Relaxed structures from a DFT study of an N dangling bond (backed by two Si) near the interface of Si3N4 on Si(111)

They can include metastable forms and reference structures, such as a clean host or a free molecule. Learned potentials proposed many of the starting structures, and made any amorphous part.

A periodic cell (H24N83Si172, charge -1), relaxed in r2SCAN:
279
Lattice="11.5491 0 0 0 13.3358 0 -0.9832 0.6514 26.3475" pbc="T T T"
Si 7.433 6.513 0.445
Si 1.616 3.395 0.489
Si 11.145 6.689 0.46
Si 3.62 6.93 0.559
Si 11.228 0.317 0.726
Si 5.279 3.605 0.695
Si 1.793 10.188 0.652
Si 5.691 10.215 0.706
Si 3.495 0.194 0.768
Si 9.324 10.242 0.919
Si 9.345 3.393 0.999
Si 7.497 0.189 1.14
Si 1.647 5.695 1.175
Si 11.321 9.005 1.254
Si 7.477 8.86 1.382
Si 5.447 5.767 1.521
Si 3.69 9.104 1.452
Si 1.578 12.401 1.49
Si 5.47 12.412 1.542
Si 3.489 2.39 1.57
Si 7.261 2.482 1.603
Si 9.325 5.673 1.591
Si 11.327 2.417 1.715
Si 9.438 12.424 1.798
Si 1.675 5.695 3.661
Si 11.329 9.018 3.712
Si 7.453 8.985 3.787
Si 3.641 9.057 3.811
Si 3.561 2.393 3.914
Si 7.389 2.423 3.94
Si 9.356 5.719 3.928
Si 5.517 5.751 3.884
Si 1.635 12.398 3.862
Si 5.489 12.413 3.884
Si 11.309 2.385 4.023
Si 9.43 12.392 4.078
Si 1.695 7.909 4.533
Si 3.57 4.625 4.632
Si 9.402 7.955 4.62
Si 3.576 11.274 4.612
Si 7.425 11.25 4.601
Si 1.673 1.26 4.745
Si 5.488 1.29 4.711
Si 9.333 1.306 4.746
Si 7.421 4.629 4.712
Si 11.321 4.633 4.652
Si 5.529 7.958 4.675
Si 11.336 11.211 4.686
Si 1.697 7.909 6.928
Si -0.252 4.611 7.018
Si 3.592 4.602 7.019
Si 9.383 7.941 6.984
Si 5.521 7.955 7.027
Si -0.23 11.267 7.025
Si 3.595 11.273 6.957
Si 7.416 11.275 6.976
Si 1.681 1.27 7.09
Si 5.516 1.287 7.06
Si 9.341 1.281 7.093
Si 7.447 4.617 7.055
Si 1.692 10.14 7.724
Si 9.355 10.173 7.718
Si 1.657 3.511 7.849
Si -0.232 6.828 7.763
Si 3.607 6.81 7.801
Si 7.44 6.841 7.797
Si 5.501 10.183 7.805
Si -0.261 13.509 7.843
Si 3.613 13.468 7.801
Si 5.534 3.512 7.862
Si 9.362 3.495 7.863
Si 7.409 13.486 7.868
Si 1.687 10.167 10.048
Si 9.354 10.17 10.041
Si -0.232 6.816 10.111
Si 7.427 6.823 10.145
Si 3.634 13.456 10.134
Si 1.648 3.516 10.225
Si 5.572 3.508 10.249
Si 9.352 3.473 10.239
Si 3.631 6.782 10.169
Si 5.504 10.178 10.17
Si -0.254 13.542 10.214
Si 7.404 13.477 10.262
Si -0.255 9.07 10.741
Si 3.613 2.354 10.829
Si 3.561 9.019 10.842
Si 9.362 5.728 10.88
Si 7.453 9.056 10.855
Si 1.695 12.385 10.877
Si 9.374 12.357 10.891
Si 1.686 5.753 11.009
Si -0.276 2.433 11.117
Si 5.553 5.723 11.11
Si 5.476 12.354 11.116
Si 7.45 2.342 11.163
Si -0.315 9.061 13.031
Si 3.605 2.348 13.124
Si 9.361 5.825 13.191
Si 3.47 9.036 13.154
Si 7.42 9.066 13.172
Si 9.379 12.333 13.214
Si 1.666 12.439 13.212
Si 1.775 5.806 13.395
Si -0.289 2.571 13.549
Si 7.471 2.303 13.64
Si 5.599 5.736 13.556
Si 5.406 12.31 13.555
Si -0.203 11.236 13.892
Si 1.664 1.353 14.017
Si 9.356 8.046 14.012
Si 5.441 8.102 13.994
Si 7.448 11.233 14.03
Si 3.642 4.481 14.074
Si 1.518 8.066 14.077
Si -0.247 5.032 14.209
Si 3.389 11.118 14.168
Si 9.542 1.062 14.285
Si 5.316 1.207 14.328
Si 7.646 4.656 14.317
H 7.627 11.049 15.499
N 9.671 8.191 15.644
N 5.414 8.744 15.607
N 0.172 11.242 15.624
N 1.953 1.446 15.728
N 3.528 3.876 15.68
H 7.104 2.152 15.783
N -0.475 5.811 15.831
N 1.052 8.434 15.797
N 3.008 10.462 15.814
N 9.856 13.59 15.851
N 8.092 4.807 16.014
N 4.776 1.232 16.063
H 6.238 8.506 16.155
Si 3.337 2.241 16.303
Si -0.458 7.641 16.276
Si 1.331 10.104 16.32
H 1.535 0.77 16.373
H -0.315 3.175 16.649
Si 9.729 5.018 16.607
Si 4.315 9.586 16.618
Si -0.575 12.399 16.654
N 7.155 2.259 16.796
N 10.258 3.381 16.828
Si 7.106 3.954 17.244
Si 8.776 13.367 17.19
Si 4.023 4.399 17.264
N 7.052 13.023 17.264
Si 5.949 1.159 17.363
N 5.628 4.621 17.5
H 3.221 7.651 17.498
H 8.133 7.94 17.524
H 1.993 5.464 17.647
H 3.52 12.438 17.573
N 5.23 10.583 17.673
N 9.684 11.925 17.67
N 0.657 13.063 17.73
N 3.672 8.516 17.782
N 3.252 2.875 17.883
N 2.932 5.531 18.026
N 1.005 10.404 18.026
Si 6.623 11.514 18.032
N 9.537 5.833 18.113
N 10.869 8.139 18.067
H 0.313 0.561 18.202
Si 9.638 2.726 18.265
Si 9.265 7.479 18.307
N 9.387 1.053 18.427
N 7.857 10.382 18.536
N 3.227 12.17 18.508
N 8.167 3.617 18.632
Si 1.56 11.94 18.705
H 10.131 5.47 18.852
N 5.138 1.443 19.011
Si 0.092 9.331 19.033
H 0.151 3.538 19.124
Si 9.257 11.222 19.133
Si 4.463 11.164 19.167
Si 4.446 8.384 19.291
Si 3.764 2.558 19.441
N -0.592 2.91 19.405
N 6.135 8.129 19.369
H 7.341 1.078 19.549
N 5.893 12.079 19.479
Si 3.078 5.582 19.733
Si 7.364 9.259 19.669
Si 8.705 0.675 19.937
H 1.639 1.732 19.911
N 8.485 7.785 19.963
N 10.355 10.168 20.009
N 3.712 7.128 20.139
Si 7.794 4.195 20.159
Si 5.591 13.595 20.165
N 4.063 4.164 20.264
N 6.606 5.427 20.277
N 4.134 9.822 20.258
N 8.609 12.34 20.315
N 1.192 9.008 20.36
N 1.514 11.975 20.443
N 2.441 1.977 20.487
N 1.527 6.113 20.529
Si 6.852 7.025 20.451
Si 2.208 7.693 20.823
H 9.115 7.872 20.765
N 9.286 4.532 20.93
Si 10.382 3.173 20.974
N 9.184 1.828 21.149
N 6.78 3.253 21.226
Si 5.509 4.423 21.208
N 7.216 9.943 21.212
N 4.378 12.971 21.265
Si 1.369 10.495 21.368
N 6.573 0.672 21.568
Si 2.777 12.515 21.615
Si 7.754 11.556 21.707
N 0.333 3.92 21.778
Si 10.221 10.112 21.78
Si 0.666 5.581 21.895
Si 7.62 1.975 21.962
Si 3.779 9.652 22.025
N 6.545 7.363 22.132
Si 2.077 1.958 22.199
N 2.752 10.938 22.337
N 2.744 8.257 22.373
Si 9.432 5.045 22.518
N -0.836 6.216 22.519
Si 6.617 8.983 22.538
N 0.157 10.448 22.518
N 9.131 11.181 22.604
Si 5.498 13.148 22.567
N 9.619 8.709 22.762
N 2.427 13.677 22.769
N 5.187 5 22.858
N 6.542 11.902 23.004
H 2.61 5.491 23.092
N 5.09 9.556 23.059
N 0.603 1.926 23.185
N 3.338 2.698 23.238
N 8.056 5.511 23.316
N 1.689 5.888 23.28
N 9.958 3.638 23.42
Si 6.46 6.124 23.374
Si 0.104 3.532 23.483
Si 10.491 7.486 23.646
N 7.821 1.917 23.662
Si 1.984 7.551 23.767
Si 8.916 9.935 23.792
Si 3.305 1.081 24.022
Si 4.396 3.862 23.988
N 4.97 13.917 24.012
N 0.435 8.216 24.134
N 7.298 9.542 24.081
Si 5.954 10.662 24.063
Si 0.205 9.956 24.173
Si 6.365 1.54 24.551
Si 9.127 2.683 24.584
Si 0.593 1.715 24.892
N 5.612 3.001 24.861
N 10.186 10.184 24.907
Si 8.354 5.71 24.996
H 3.92 7.97 24.959
H 2.052 11.19 24.967
N 6.731 6.46 25.145
N 9.685 6.881 25.125
N 0.644 3.493 25.159
H 6.297 3.678 25.194
N 2.973 7.664 25.165
H 4.949 12.264 25.21
N 10.355 1.476 25.348
H 3.337 5.552 25.313
N 1.15 10.84 25.264
H 10.15 11.117 25.299
N 2.169 0.999 25.379
N 3.868 4.692 25.382
N 5.063 11.26 25.37
N 8.535 4.045 25.598
H 7.675 13.337 25.591
H 8.145 11.288 25.831
N 7.079 0.775 25.855

A periodic cell (H24N83Si172, net moment 1 μB), relaxed in r2SCAN:
279
Lattice="11.5491 0 0 0 13.3358 0 -0.9832 0.6514 26.3475" pbc="T T T"
Si 7.431 6.511 0.443
Si 1.614 3.394 0.495
Si 11.144 6.687 0.459
Si 3.617 6.929 0.557
Si 1.787 10.186 0.648
Si 11.227 0.315 0.734
Si 5.278 3.602 0.699
Si 5.689 10.207 0.708
Si 3.495 0.189 0.778
Si 9.32 10.236 0.92
Si 9.346 3.391 0.997
Si 7.494 0.184 1.149
Si 1.644 5.694 1.178
Si 11.318 9.002 1.258
Si 7.474 8.856 1.389
Si 5.444 5.765 1.518
Si 3.683 9.102 1.452
Si 1.574 12.397 1.495
Si 3.487 2.387 1.575
Si 7.26 2.478 1.602
Si 9.323 5.671 1.589
Si 5.468 12.402 1.555
Si 11.325 2.417 1.722
Si 9.436 12.417 1.802
Si 1.664 5.696 3.669
Si 11.318 9.016 3.719
Si 7.444 8.982 3.796
Si 3.625 9.055 3.816
Si 3.552 2.39 3.92
Si 7.38 2.419 3.94
Si 5.506 5.749 3.883
Si 9.347 5.718 3.93
Si 1.621 12.396 3.869
Si 5.477 12.401 3.903
Si 11.3 2.389 4.032
Si 9.422 12.387 4.082
Si 1.681 7.908 4.547
Si 3.559 4.623 4.634
Si 9.393 7.953 4.63
Si 7.42 11.245 4.617
Si 3.552 11.267 4.629
Si 5.479 1.285 4.712
Si 9.324 1.302 4.744
Si 7.41 4.627 4.709
Si 11.31 4.638 4.664
Si 5.514 7.955 4.675
Si 11.325 11.206 4.699
Si 1.662 1.259 4.75
Si 1.675 7.91 6.948
Si 3.578 4.601 7.023
Si 11.283 4.62 7.037
Si 9.37 7.94 6.998
Si 5.5 7.953 7.027
Si -0.248 11.262 7.042
Si 3.554 11.264 6.979
Si 7.412 11.267 6.997
Si 1.666 1.271 7.097
Si 5.504 1.281 7.061
Si 9.329 1.274 7.089
Si 7.431 4.613 7.053
Si -0.251 6.837 7.8
Si 3.588 6.807 7.809
Si 7.42 6.838 7.79
Si 1.65 10.127 7.78
Si 5.478 10.186 7.789
Si 9.351 10.162 7.76
Si 3.598 13.466 7.803
Si 1.643 3.512 7.856
Si 5.519 3.507 7.861
Si 9.347 3.487 7.852
Si -0.275 13.508 7.851
Si 7.399 13.484 7.872
Si 7.392 6.818 10.137
Si 1.611 10.142 10.124
Si 5.462 10.19 10.143
Si 9.348 10.152 10.095
Si 3.617 13.453 10.134
Si 9.329 3.446 10.223
Si 1.635 3.516 10.233
Si 5.554 3.499 10.248
Si -0.257 6.824 10.16
Si 3.607 6.78 10.179
Si -0.268 13.541 10.223
Si 7.394 13.473 10.266
Si 3.596 2.349 10.835
Si 9.327 5.701 10.835
Si 3.535 9.023 10.83
Si 7.4 9.061 10.815
Si -0.324 9.033 10.949
Si 1.68 12.383 10.883
Si 9.362 12.355 10.905
Si 1.667 5.749 11.028
Si -0.291 2.438 11.12
Si 5.53 5.712 11.108
Si 5.465 12.356 11.109
Si 7.43 2.336 11.171
Si 3.607 2.353 13.13
Si 9.311 5.699 13.143
Si 3.495 9.085 13.133
Si 7.299 9.13 13.125
Si 9.398 12.35 13.227
Si 1.687 12.471 13.211
Si 1.781 5.817 13.418
Si -0.337 9.047 13.359
Si 5.421 12.326 13.546
Si -0.301 2.593 13.555
Si 5.591 5.733 13.552
Si 7.456 2.287 13.654
Si 9.125 7.908 13.757
Si -0.172 11.29 13.929
Si 1.662 1.383 14.033
Si 5.403 8.088 14.002
Si 7.465 11.261 14.047
Si 3.641 4.478 14.087
Si 1.632 8.077 14.108
Si -0.272 5.08 14.206
Si 3.417 11.157 14.169
Si 9.544 1.079 14.302
Si 5.312 1.209 14.34
Si 7.615 4.622 14.355
N 10.235 8.5 14.928
H 7.626 11.017 15.509
N 5.393 8.691 15.625
N 1.95 1.464 15.742
N 3.539 3.878 15.69
N 0.223 11.287 15.653
H 7.093 2.165 15.794
N -0.587 5.942 15.814
N 1.21 8.449 15.848
N 3.058 10.514 15.814
N 9.874 13.608 15.861
N 8.106 4.819 16.04
N 4.777 1.229 16.073
Si -0.353 7.728 16.149
H 6.137 8.324 16.215
Si 3.342 2.244 16.316
Si 1.401 10.153 16.332
H 1.524 0.797 16.392
Si 4.33 9.595 16.623
H -0.274 3.196 16.666
Si 9.739 5.03 16.657
Si -0.549 12.43 16.679
N 7.154 2.267 16.807
N 10.299 3.407 16.844
Si 8.785 13.372 17.191
Si 7.111 3.957 17.262
Si 4.032 4.403 17.274
H 8.311 7.846 17.28
N 7.061 13.028 17.257
Si 5.952 1.161 17.373
N 5.638 4.638 17.503
H 3.201 7.683 17.49
H 3.541 12.462 17.583
H 1.997 5.448 17.662
N 5.243 10.587 17.675
N 9.696 11.928 17.663
N 3.666 8.538 17.784
N 0.666 13.101 17.764
N 3.264 2.879 17.894
N 10.825 8.251 17.89
N 2.938 5.535 18.029
N 1.039 10.439 18.025
Si 6.631 11.523 18.026
N 9.611 5.834 18.174
H 0.314 0.586 18.252
Si 9.664 2.727 18.274
Si 9.312 7.468 18.292
N 9.395 1.058 18.427
N 7.865 10.375 18.505
N 3.247 12.189 18.516
N 8.192 3.63 18.634
Si 1.581 11.971 18.721
N 5.146 1.443 19.018
H 9.913 5.364 19.018
Si 0.1 9.359 18.982
Si 9.261 11.219 19.121
H 0.154 3.55 19.156
Si 4.474 11.17 19.172
N 6.135 8.121 19.335
Si 4.441 8.386 19.288
N -0.577 2.901 19.421
H 7.348 1.079 19.546
Si 3.769 2.556 19.453
N 5.91 12.08 19.478
Si 7.346 9.27 19.644
Si 3.084 5.579 19.738
Si 8.71 0.673 19.937
H 1.639 1.751 19.916
N 8.489 7.803 19.886
N 10.358 10.15 19.979
N 3.716 7.128 20.136
Si 7.8 4.177 20.171
Si 5.596 13.592 20.171
N 4.072 4.163 20.267
N 6.617 5.415 20.27
N 1.183 8.995 20.319
N 4.144 9.822 20.256
N 8.613 12.333 20.3
Si 6.848 7.017 20.426
N 1.521 11.977 20.449
N 2.448 1.972 20.494
N 1.529 6.105 20.523
H 9.129 7.897 20.682
Si 2.202 7.689 20.81
N 9.297 4.526 20.927
Si 10.392 3.158 20.996
N 9.188 1.819 21.154
N 6.785 3.243 21.232
Si 5.515 4.419 21.213
N 7.214 9.937 21.19
N 4.385 12.961 21.267
Si 1.375 10.484 21.355
N 6.584 0.659 21.57
Si 2.782 12.511 21.624
Si 7.755 11.55 21.696
N 0.347 3.911 21.783
Si 10.227 10.094 21.762
Si 0.677 5.572 21.897
Si 7.625 1.964 21.972
Si 3.78 9.646 22.023
N 6.562 7.356 22.106
Si 2.083 1.955 22.207
N 2.753 10.931 22.332
N 2.729 8.261 22.358
Si 9.44 5.041 22.519
N -0.826 6.207 22.517
Si 6.621 8.975 22.522
N 0.162 10.429 22.5
N 9.135 11.164 22.579
Si 5.504 13.139 22.572
N 9.621 8.694 22.74
N 2.436 13.673 22.776
N 5.194 5 22.857
N 6.544 11.886 22.997
H 2.623 5.492 23.091
N 5.094 9.538 23.052
N 0.608 1.919 23.192
N 3.345 2.694 23.242
N 8.064 5.509 23.312
N 1.701 5.886 23.277
N 9.962 3.622 23.407
Si 6.47 6.123 23.367
Si 0.111 3.526 23.489
Si 10.494 7.479 23.641
N 7.827 1.906 23.669
Si 1.984 7.549 23.764
Si 8.92 9.922 23.773
Si 3.312 1.078 24.031
Si 4.402 3.86 23.992
N 4.977 13.911 24.013
N 0.436 8.212 24.128
N 7.304 9.529 24.062
Si 5.957 10.646 24.06
Si 0.207 9.951 24.164
Si 6.369 1.535 24.559
Si 9.133 2.677 24.587
Si 0.597 1.71 24.901
N 5.619 2.999 24.859
N 10.185 10.175 24.89
Si 8.358 5.709 24.995
H 3.924 7.96 24.959
H 2.049 11.188 24.967
N 6.735 6.461 25.137
N 9.688 6.879 25.12
N 0.643 3.49 25.164
H 6.304 3.675 25.197
N 2.972 7.668 25.161
H 4.96 12.249 25.21
H 3.329 5.541 25.316
N 1.144 10.84 25.258
H 10.143 11.105 25.29
N 2.174 0.997 25.387
N 10.358 1.473 25.354
N 3.871 4.688 25.384
N 5.067 11.245 25.368
N 8.543 4.044 25.594
H 7.67 13.327 25.601
H 8.142 11.274 25.83
N 7.075 0.767 25.863

A periodic cell (H24N83Si172, charge +1), relaxed in r2SCAN:
279
Lattice="11.5491 0 0 0 13.3358 0 -0.9832 0.6514 26.3475" pbc="T T T"
Si 7.429 6.508 0.443
Si 1.611 3.391 0.498
Si 11.142 6.686 0.459
Si 3.614 6.928 0.555
Si 1.783 10.184 0.644
Si 11.223 0.312 0.736
Si 5.275 3.598 0.7
Si 5.686 10.203 0.707
Si 3.492 0.185 0.781
Si 9.317 10.235 0.919
Si 9.343 3.388 0.997
Si 7.487 0.179 1.156
Si 1.641 5.693 1.177
Si 11.314 9.001 1.252
Si 7.472 8.853 1.387
Si 5.44 5.762 1.515
Si 3.677 9.1 1.452
Si 1.57 12.392 1.497
Si 3.483 2.384 1.575
Si 7.257 2.475 1.6
Si 9.321 5.668 1.588
Si 5.46 12.394 1.565
Si 11.321 2.414 1.723
Si 9.433 12.414 1.805
Si 1.658 5.692 3.67
Si 11.311 9.012 3.717
Si 3.615 9.05 3.817
Si 7.436 8.978 3.795
Si 3.545 2.385 3.92
Si 7.373 2.411 3.939
Si 5.499 5.744 3.88
Si 9.34 5.712 3.929
Si 1.612 12.389 3.873
Si 5.462 12.389 3.916
Si 11.293 2.383 4.033
Si 9.414 12.38 4.086
Si 1.672 7.904 4.548
Si 3.553 4.618 4.631
Si 9.385 7.947 4.625
Si 7.412 11.238 4.619
Si 3.533 11.254 4.648
Si 5.472 1.278 4.711
Si 9.318 1.296 4.742
Si 7.402 4.62 4.704
Si 11.304 4.633 4.663
Si 5.505 7.95 4.67
Si 11.317 11.198 4.702
Si 1.656 1.253 4.75
Si 3.57 4.594 7.019
Si 7.42 4.603 7.048
Si 11.275 4.61 7.036
Si 1.663 7.903 6.953
Si 5.487 7.947 7.023
Si 9.358 7.933 6.994
Si 3.527 11.248 7.008
Si -0.26 11.256 7.048
Si 7.4 11.262 6.999
Si 1.66 1.264 7.096
Si 5.495 1.272 7.06
Si 9.322 1.266 7.087
Si 9.337 3.48 7.847
Si -0.263 6.829 7.794
Si 3.578 6.8 7.806
Si 7.407 6.831 7.777
Si 1.613 10.106 7.823
Si 5.466 10.178 7.79
Si 9.339 10.153 7.758
Si -0.281 13.504 7.85
Si 3.59 13.458 7.806
Si 1.636 3.505 7.854
Si 5.51 3.499 7.858
Si 7.391 13.479 7.871
Si 7.372 6.805 10.124
Si 5.436 10.192 10.144
Si 9.313 10.153 10.097
Si 3.61 13.441 10.135
Si 9.317 3.424 10.218
Si 1.63 3.505 10.23
Si 5.545 3.486 10.244
Si -0.271 6.786 10.157
Si 3.6 6.77 10.176
Si 1.564 10.117 10.191
Si -0.275 13.538 10.221
Si 7.385 13.468 10.264
Si 3.588 2.338 10.839
Si 9.304 5.681 10.811
Si 3.52 9.009 10.838
Si 7.372 9.047 10.798
Si 1.668 12.38 10.892
Si 9.355 12.357 10.907
Si 1.665 5.737 11.029
Si -0.41 8.975 10.982
Si -0.296 2.434 11.121
Si 5.52 5.699 11.107
Si 5.461 12.354 11.116
Si 7.42 2.328 11.173
Si 3.623 2.366 13.132
Si 9.313 5.659 13.123
Si 3.571 9.108 13.135
Si 7.338 9.164 13.117
Si 9.415 12.373 13.227
Si 1.73 12.515 13.214
Si 1.79 5.821 13.417
Si -0.193 9.125 13.372
Si -0.294 2.602 13.555
Si 5.601 5.731 13.55
Si 5.445 12.34 13.554
Si 7.464 2.288 13.657
Si 9.064 7.841 13.791
Si -0.131 11.364 13.936
Si 1.679 1.414 14.045
Si 5.453 8.076 14.023
Si 3.65 4.485 14.096
Si 1.729 8.079 14.119
Si 7.496 11.285 14.067
Si -0.265 5.088 14.207
Si 3.445 11.178 14.178
Si 9.554 1.097 14.315
Si 5.321 1.221 14.352
Si 7.611 4.618 14.371
N 10.313 8.468 14.753
H 7.66 11.009 15.522
N 5.417 8.685 15.637
N 3.546 3.887 15.695
N 0.235 11.305 15.658
N 1.953 1.482 15.752
H 7.09 2.174 15.8
N 10.946 5.97 15.799
N 1.225 8.47 15.829
N 3.075 10.522 15.81
N 9.88 13.618 15.865
N 8.121 4.827 16.044
N 4.782 1.237 16.077
Si -0.331 7.738 16.108
Si 3.35 2.255 16.325
H 6.118 8.284 16.258
Si 1.419 10.176 16.334
H 1.522 0.817 16.4
Si 4.343 9.6 16.628
H -0.254 3.207 16.686
Si 9.752 5.035 16.673
Si -0.542 12.445 16.692
N 7.156 2.276 16.812
N 10.315 3.414 16.846
H 8.308 7.827 17.249
Si 8.787 13.379 17.195
Si 7.117 3.965 17.268
Si 4.04 4.414 17.281
N 7.064 13.035 17.253
Si 5.956 1.167 17.383
N 5.647 4.659 17.491
H 3.216 7.677 17.486
H 3.55 12.479 17.587
H 1.999 5.427 17.672
N 5.247 10.596 17.674
N 9.698 11.934 17.661
N 10.806 8.292 17.818
N 3.672 8.538 17.777
N 0.67 13.116 17.772
N 3.276 2.891 17.898
N 2.942 5.545 18.028
N 1.047 10.453 18.018
Si 6.635 11.53 18.028
N 9.66 5.85 18.182
H 0.315 0.597 18.265
Si 9.673 2.733 18.28
Si 9.315 7.477 18.271
N 9.397 1.066 18.428
N 7.867 10.377 18.496
N 3.252 12.197 18.516
N 8.204 3.648 18.632
Si 1.587 11.984 18.725
N 5.148 1.447 19.021
Si 0.099 9.369 18.962
H 9.836 5.363 19.051
Si 9.26 11.221 19.118
H 0.146 3.572 19.172
Si 4.477 11.177 19.176
N 6.136 8.121 19.327
Si 4.441 8.39 19.288
N -0.572 2.903 19.427
H 7.351 1.081 19.544
Si 3.77 2.56 19.461
N 5.914 12.085 19.478
Si 7.345 9.273 19.637
Si 3.086 5.582 19.741
Si 8.711 0.675 19.939
H 1.633 1.777 19.916
N 8.493 7.806 19.864
N 10.357 10.144 19.965
N 3.716 7.133 20.134
Si 7.801 4.176 20.177
Si 5.596 13.595 20.175
N 4.075 4.167 20.267
N 6.619 5.414 20.267
N 1.179 8.992 20.299
N 4.143 9.826 20.251
N 8.614 12.333 20.295
Si 6.847 7.017 20.42
N 1.52 11.979 20.448
N 2.447 1.975 20.494
N 1.531 6.103 20.521
H 9.136 7.897 20.657
Si 2.198 7.689 20.804
N 9.3 4.528 20.925
Si 10.394 3.156 21.005
N 9.187 1.82 21.156
N 6.786 3.242 21.234
Si 5.517 4.42 21.217
N 7.213 9.937 21.182
Si 1.375 10.482 21.348
N 4.385 12.96 21.265
N 6.586 0.658 21.571
Si 2.781 12.513 21.626
Si 7.754 11.549 21.694
N 0.353 3.908 21.786
Si 10.226 10.085 21.756
Si 0.681 5.57 21.898
Si 7.625 1.962 21.977
Si 3.778 9.646 22.022
N 6.565 7.356 22.099
Si 2.081 1.957 22.209
N 2.751 10.931 22.328
N 2.72 8.266 22.351
Si 9.441 5.043 22.519
N -0.823 6.204 22.518
Si 6.62 8.975 22.516
N 0.162 10.42 22.492
N 9.137 11.159 22.571
Si 5.504 13.138 22.573
N 9.62 8.689 22.735
N 2.436 13.675 22.776
N 5.195 5.002 22.858
N 5.093 9.536 23.046
N 6.544 11.883 22.996
H 2.628 5.496 23.091
N 0.607 1.918 23.194
N 3.345 2.695 23.243
N 8.065 5.51 23.31
N 1.705 5.887 23.276
N 9.96 3.617 23.4
Si 6.471 6.125 23.367
Si 0.111 3.525 23.492
Si 10.494 7.477 23.641
N 7.826 1.902 23.673
Si 1.983 7.551 23.762
Si 8.92 9.918 23.767
Si 3.31 1.078 24.032
Si 4.401 3.86 23.994
N 4.976 13.91 24.013
N 0.435 8.212 24.128
N 7.303 9.526 24.056
Si 5.956 10.643 24.058
Si 0.206 9.951 24.161
Si 6.366 1.533 24.564
Si 9.134 2.675 24.588
Si 0.595 1.707 24.903
N 5.62 3 24.86
N 10.183 10.175 24.886
Si 8.358 5.708 24.994
H 3.926 7.953 24.96
H 2.047 11.189 24.966
N 6.735 6.461 25.137
N 9.688 6.878 25.12
N 0.64 3.489 25.167
H 6.307 3.675 25.194
N 2.97 7.671 25.16
H 4.958 12.245 25.209
H 3.314 5.531 25.319
N 1.141 10.842 25.255
H 10.14 11.108 25.28
N 2.173 0.995 25.389
N 10.357 1.471 25.357
N 3.868 4.685 25.386
N 5.066 11.241 25.367
N 8.545 4.043 25.594
H 7.653 13.314 25.605
H 8.138 11.273 25.83
N 7.064 0.759 25.869
